Relaxed structures from a DFT study of SiMe3(NHSiMe3) adsorbed on Si(100)-(2×1), with one OH and one H on each dimer, and every OH on the same side of the row

They can include metastable forms and reference structures, such as a clean host or a free molecule. Learned potentials proposed many of the starting structures, and made any amorphous part.

A slab (C6H43NO4Si58), relaxed in r2SCAN+rVV10 with the first 32 atoms held:
112
Lattice="10.8715 0 0 0 10.8715 0 0 0 35" pbc="T T F"
H 0.806 0.806 5.006
H 6.239 0.804 5
H 1.912 1.912 5.006
H 7.35 1.914 5
H 3.524 3.524 5.006
H 8.957 3.522 5
H 4.63 4.63 5.006
H 10.068 4.632 5
H 0.804 6.239 5
H 6.242 6.242 5.006
H 7.348 7.348 5.006
H 1.914 7.35 5
H 3.522 8.957 5
H 8.959 8.959 5.006
H 4.632 10.068 5
H 10.066 10.066 5.006
Si 0 0 5.928
Si 5.436 0 5.928
Si 2.718 2.718 5.928
Si 8.154 2.718 5.928
Si 0 5.436 5.928
Si 5.436 5.436 5.928
Si 2.718 8.154 5.928
Si 8.154 8.154 5.928
Si 4.077 1.359 7.287
Si 9.513 1.359 7.287
Si 1.359 4.077 7.287
Si 6.795 4.077 7.287
Si 4.077 6.795 7.287
Si 9.513 6.795 7.287
Si 1.359 9.513 7.287
Si 6.795 9.513 7.287
Si 8.134 0.024 8.642
Si 5.461 2.703 8.644
Si 10.847 2.738 8.642
Si 8.168 5.412 8.644
Si 2.698 5.463 8.643
Si 0.029 8.137 8.645
Si 5.41 8.174 8.644
Si 2.736 10.842 8.644
Si 1.348 1.346 9.919
Si 4.087 4.093 9.923
Si 6.779 6.786 9.925
Si 9.523 9.524 9.923
Si 6.8 1.362 10.075
Si 9.509 4.074 10.074
Si 1.374 6.807 10.082
Si 4.068 9.501 10.083
Si 2.737 2.697 11.2
Si 8.172 8.134 11.208
Si 5.425 5.446 11.285
Si 0.003 10.87 11.276
Si 0.011 5.436 11.449
Si 8.16 2.712 11.483
Si 2.73 8.146 11.517
Si 5.436 10.864 11.454
Si 4.012 1.419 12.698
Si 1.443 3.991 12.652
Si 6.733 4.136 12.733
Si 9.458 6.857 12.699
Si 6.869 9.421 12.666
Si 9.577 1.298 12.769
Si 4.139 6.72 12.821
Si 1.297 9.581 12.763
Si 2.22 0.532 13.936
Si 0.521 2.253 13.941
Si 4.934 3.198 13.923
Si 7.684 5.926 13.923
Si 10.348 8.651 13.934
Si 8.62 10.341 13.927
Si 3.177 4.871 13.971
Si 5.995 7.654 13.959
H 2.612 0.235 15.344
H 5.298 2.772 15.308
H 8.084 5.587 15.321
H 10.638 8.264 15.346
O 0.124 2.749 15.478
O 2.54 5.085 15.479
O 5.697 8.135 15.536
O 8.005 10.626 15.458
H 2.159 7.81 15.716
H 0.71 3.436 15.824
H 6.261 8.863 15.827
H 8.534 0.314 16.035
H 3.141 5.453 16.186
H 3.402 8.959 16.221
C 2.513 8.418 16.552
H 6.449 4.275 16.691
H 1.739 9.152 16.786
H 4.841 6.655 16.957
H 3.561 3.046 17.082
N 4.114 6.184 17.497
C 6.443 4.455 17.768
H 1.008 5.793 17.784
H 7.118 5.291 17.968
Si 2.913 7.354 18.024
C 3.594 3.343 18.133
H 6.862 3.568 18.25
H 2.571 3.568 18.444
Si 4.724 4.808 18.399
C 1.407 6.409 18.594
H 3.936 2.483 18.715
H 0.621 7.104 18.901
H 4.484 8.933 19.109
H 1.615 5.758 19.446
C 3.55 8.447 19.403
H 2.828 9.236 19.629
C 4.806 5.158 20.236
H 3.737 7.892 20.323
H 5.462 6.004 20.454
H 3.825 5.378 20.662
H 5.201 4.286 20.764

A slab (C6H43NO4Si58), relaxed in r2SCAN+rVV10 with the first 32 atoms held:
112
Lattice="10.8715 0 0 0 10.8715 0 0 0 35" pbc="T T F"
H 0.806 0.806 5.006
H 6.239 0.804 5
H 1.912 1.912 5.006
H 7.35 1.914 5
H 3.524 3.524 5.006
H 8.957 3.522 5
H 4.63 4.63 5.006
H 10.068 4.632 5
H 0.804 6.239 5
H 6.242 6.242 5.006
H 7.348 7.348 5.006
H 1.914 7.35 5
H 3.522 8.957 5
H 8.959 8.959 5.006
H 4.632 10.068 5
H 10.066 10.066 5.006
Si 0 0 5.928
Si 5.436 0 5.928
Si 2.718 2.718 5.928
Si 8.154 2.718 5.928
Si 0 5.436 5.928
Si 5.436 5.436 5.928
Si 2.718 8.154 5.928
Si 8.154 8.154 5.928
Si 4.077 1.359 7.287
Si 9.513 1.359 7.287
Si 1.359 4.077 7.287
Si 6.795 4.077 7.287
Si 4.077 6.795 7.287
Si 9.513 6.795 7.287
Si 1.359 9.513 7.287
Si 6.795 9.513 7.287
Si 8.133 0.026 8.644
Si 5.463 2.701 8.644
Si 10.846 2.739 8.642
Si 8.167 5.413 8.645
Si 2.698 5.462 8.644
Si 0.025 8.138 8.646
Si 5.411 8.173 8.644
Si 2.737 10.841 8.642
Si 1.347 1.345 9.912
Si 4.087 4.089 9.92
Si 6.778 6.786 9.93
Si 9.517 9.522 9.926
Si 6.8 1.364 10.081
Si 9.506 4.075 10.075
Si 1.367 6.804 10.08
Si 4.071 9.502 10.082
Si 2.737 2.692 11.192
Si 8.165 8.136 11.219
Si 0.001 0.001 11.269
Si 5.428 5.437 11.284
Si 8.158 2.718 11.491
Si 0.004 5.435 11.452
Si 2.728 8.145 11.507
Si 5.439 10.862 11.459
Si 1.445 3.985 12.64
Si 4.011 1.419 12.694
Si 9.45 6.857 12.707
Si 6.864 9.421 12.687
Si 1.298 9.583 12.749
Si 9.581 1.298 12.766
Si 6.731 4.142 12.752
Si 4.133 6.713 12.804
Si 2.223 0.526 13.933
Si 0.525 2.253 13.941
Si 4.927 3.193 13.93
Si 7.675 5.942 13.947
Si 10.356 8.653 13.928
Si 8.628 10.346 13.933
Si 3.172 4.872 13.962
Si 5.956 7.661 13.973
H 2.626 0.2 15.334
H 5.274 2.759 15.318
H 8.111 5.584 15.328
H 10.674 8.276 15.337
O 2.494 5.08 15.448
O 0.126 2.763 15.473
O 5.533 8.162 15.516
O 8.039 10.656 15.468
H 0.673 3.494 15.791
H 6.072 8.892 15.844
H 8.568 0.373 16.014
H 5.63 4.961 16.244
H 2.906 5.639 16.162
H 1.99 8.957 16.314
H 0.41 6.187 16.493
H 4.011 7.266 17.069
C 5.925 5.151 17.279
H 6.544 6.05 17.278
C 1.85 8.998 17.397
H 3.116 3.454 17.55
H 6.547 4.313 17.601
C 0.482 6.24 17.58
N 3.441 6.592 17.58
H 0.888 9.482 17.582
H 2.632 9.642 17.806
H 0.569 5.217 17.958
H 10.416 6.652 17.964
Si 1.926 7.29 18.136
Si 4.438 5.385 18.373
C 3.43 3.821 18.53
H 4.013 3.034 19.015
H 2.531 3.976 19.133
H 5.523 6.887 20.031
C 1.853 7.392 20.003
C 5.035 5.91 20.068
H 0.924 7.881 20.306
H 5.771 5.191 20.44
H 2.685 7.965 20.418
H 1.862 6.402 20.467
H 4.23 5.967 20.801

A slab (C6H43NO4Si58), relaxed in r2SCAN+rVV10 with the first 32 atoms held:
112
Lattice="10.8715 0 0 0 10.8715 0 0 0 35" pbc="T T F"
H 0.806 0.806 5.006
H 6.239 0.804 5
H 1.912 1.912 5.006
H 7.35 1.914 5
H 3.524 3.524 5.006
H 8.957 3.522 5
H 4.63 4.63 5.006
H 10.068 4.632 5
H 0.804 6.239 5
H 6.242 6.242 5.006
H 7.348 7.348 5.006
H 1.914 7.35 5
H 3.522 8.957 5
H 8.959 8.959 5.006
H 4.632 10.068 5
H 10.066 10.066 5.006
Si 0 0 5.928
Si 5.436 0 5.928
Si 2.718 2.718 5.928
Si 8.154 2.718 5.928
Si 0 5.436 5.928
Si 5.436 5.436 5.928
Si 2.718 8.154 5.928
Si 8.154 8.154 5.928
Si 4.077 1.359 7.287
Si 9.513 1.359 7.287
Si 1.359 4.077 7.287
Si 6.795 4.077 7.287
Si 4.077 6.795 7.287
Si 9.513 6.795 7.287
Si 1.359 9.513 7.287
Si 6.795 9.513 7.287
Si 8.134 0.027 8.643
Si 5.465 2.701 8.645
Si 10.845 2.738 8.644
Si 8.171 5.406 8.644
Si 2.699 5.459 8.642
Si 0.026 8.139 8.645
Si 5.412 8.173 8.642
Si 2.732 10.847 8.644
Si 1.342 1.349 9.925
Si 4.087 4.088 9.923
Si 6.783 6.781 9.919
Si 9.522 9.528 9.924
Si 6.809 1.371 10.082
Si 9.502 4.064 10.083
Si 1.364 6.797 10.075
Si 4.074 9.51 10.074
Si 2.736 2.697 11.207
Si 8.173 8.132 11.2
Si 10.86 0.009 11.286
Si 5.438 5.433 11.277
Si 5.447 -0.001 11.449
Si 8.165 2.709 11.519
Si -0.001 5.428 11.453
Si 2.725 8.148 11.482
Si 4.021 1.421 12.698
Si 1.432 3.984 12.664
Si 9.447 6.853 12.698
Si 6.879 9.426 12.652
Si 1.297 9.571 12.733
Si 9.573 1.282 12.824
Si 6.731 4.144 12.765
Si 4.141 6.734 12.77
Si 2.248 0.49 13.923
Si 4.908 3.216 13.933
Si 3.182 4.905 13.925
Si 7.655 5.966 13.937
Si 5.957 7.688 13.942
Si 10.372 8.63 13.922
Si 0.559 2.217 13.958
Si 8.615 10.3 13.973
H 2.651 0.151 15.32
H 5.191 2.829 15.346
H 8.049 5.669 15.345
H 10.734 8.205 15.308
O 0.262 2.701 15.535
O 2.566 5.189 15.456
O 5.562 8.185 15.479
O 7.983 10.504 15.484
H 7.549 2.307 15.707
H 0.825 3.43 15.825
H 6.152 8.869 15.824
H 3.094 5.746 16.035
H 8.807 3.462 16.157
H 8.587 10.869 16.19
C 7.922 2.935 16.519
H 7.156 3.678 16.749
H 1.028 9.699 16.695
H 10.284 1.217 16.948
H 9.02 8.472 17.122
N 9.562 0.742 17.491
H 6.469 0.309 17.821
C 1.031 9.9 17.768
H 1.702 10.745 17.944
Si 8.35 1.906 18.008
C 9.066 8.778 18.17
H 1.461 9.026 18.263
Si 10.187 10.253 18.408
H 8.045 8.995 18.495
C 6.865 0.949 18.613
H 9.424 7.925 18.753
H 6.071 1.637 18.913
H 9.906 3.531 19.047
C 8.983 3.035 19.359
H 7.093 0.32 19.477
H 8.25 3.816 19.577
C 10.283 10.632 20.239
H 9.188 2.501 20.288
H 0.063 0.615 20.437
H 9.304 10.851 20.67
H 10.689 9.772 20.777

A slab (C6H43NO4Si58), relaxed in r2SCAN+rVV10 with the first 32 atoms held:
112
Lattice="10.8715 0 0 0 10.8715 0 0 0 35" pbc="T T F"
H 0.806 0.806 5.006
H 6.239 0.804 5
H 1.912 1.912 5.006
H 7.35 1.914 5
H 3.524 3.524 5.006
H 8.957 3.522 5
H 4.63 4.63 5.006
H 10.068 4.632 5
H 0.804 6.239 5
H 6.242 6.242 5.006
H 7.348 7.348 5.006
H 1.914 7.35 5
H 3.522 8.957 5
H 8.959 8.959 5.006
H 4.632 10.068 5
H 10.066 10.066 5.006
Si 0 0 5.928
Si 5.436 0 5.928
Si 2.718 2.718 5.928
Si 8.154 2.718 5.928
Si 0 5.436 5.928
Si 5.436 5.436 5.928
Si 2.718 8.154 5.928
Si 8.154 8.154 5.928
Si 4.077 1.359 7.287
Si 9.513 1.359 7.287
Si 1.359 4.077 7.287
Si 6.795 4.077 7.287
Si 4.077 6.795 7.287
Si 9.513 6.795 7.287
Si 1.359 9.513 7.287
Si 6.795 9.513 7.287
Si 8.135 0.024 8.643
Si 5.461 2.703 8.645
Si 10.848 2.737 8.642
Si 8.168 5.412 8.644
Si 2.698 5.463 8.643
Si 0.029 8.137 8.646
Si 5.409 8.174 8.644
Si 2.735 10.842 8.644
Si 1.347 1.345 9.919
Si 4.086 4.092 9.923
Si 6.777 6.785 9.925
Si 9.523 9.523 9.924
Si 6.799 1.361 10.075
Si 9.509 4.074 10.074
Si 1.373 6.806 10.082
Si 4.067 9.5 10.083
Si 2.737 2.696 11.199
Si 8.172 8.132 11.208
Si 5.423 5.446 11.286
Si 0.002 10.87 11.277
Si 0.01 5.436 11.449
Si 8.159 2.712 11.483
Si 2.729 8.145 11.519
Si 5.435 10.864 11.453
Si 1.443 3.99 12.65
Si 4.011 1.418 12.698
Si 6.731 4.135 12.733
Si 9.456 6.855 12.701
Si 6.868 9.42 12.664
Si 9.576 1.298 12.77
Si 4.137 6.719 12.825
Si 1.295 9.58 12.765
Si 2.219 0.532 13.936
Si 0.521 2.253 13.941
Si 4.934 3.196 13.923
Si 7.682 5.924 13.924
Si 10.344 8.651 13.934
Si 8.617 10.341 13.925
Si 3.176 4.866 13.972
Si 5.996 7.654 13.959
H 2.611 0.236 15.345
H 5.296 2.772 15.309
H 8.078 5.583 15.324
H 10.628 8.266 15.348
O 0.128 2.752 15.478
O 2.539 5.07 15.481
O 5.704 8.137 15.536
O 8 10.624 15.456
H 2.123 7.747 15.696
H 0.717 3.438 15.821
H 6.266 8.868 15.823
H 8.527 0.31 16.035
H 3.386 8.901 16.138
H 3.142 5.435 16.189
C 2.5 8.378 16.504
H 6.448 4.233 16.739
H 1.737 9.126 16.731
H 4.852 6.63 16.957
H 3.548 3.033 17.115
N 4.116 6.17 17.494
C 6.432 4.427 17.814
H 1.012 5.794 17.821
H 7.112 5.261 18.011
Si 2.921 7.356 17.999
C 3.572 3.341 18.162
H 6.838 3.544 18.312
Si 4.709 4.802 18.421
H 2.547 3.576 18.46
C 1.42 6.428 18.611
H 3.902 2.486 18.758
H 0.639 7.133 18.908
H 4.502 8.971 19.015
C 3.576 8.487 19.338
H 1.635 5.797 19.476
H 2.853 9.277 19.558
C 4.778 5.178 20.254
H 3.783 7.957 20.269
H 5.446 6.016 20.466
H 3.796 5.421 20.668
H 5.153 4.308 20.8
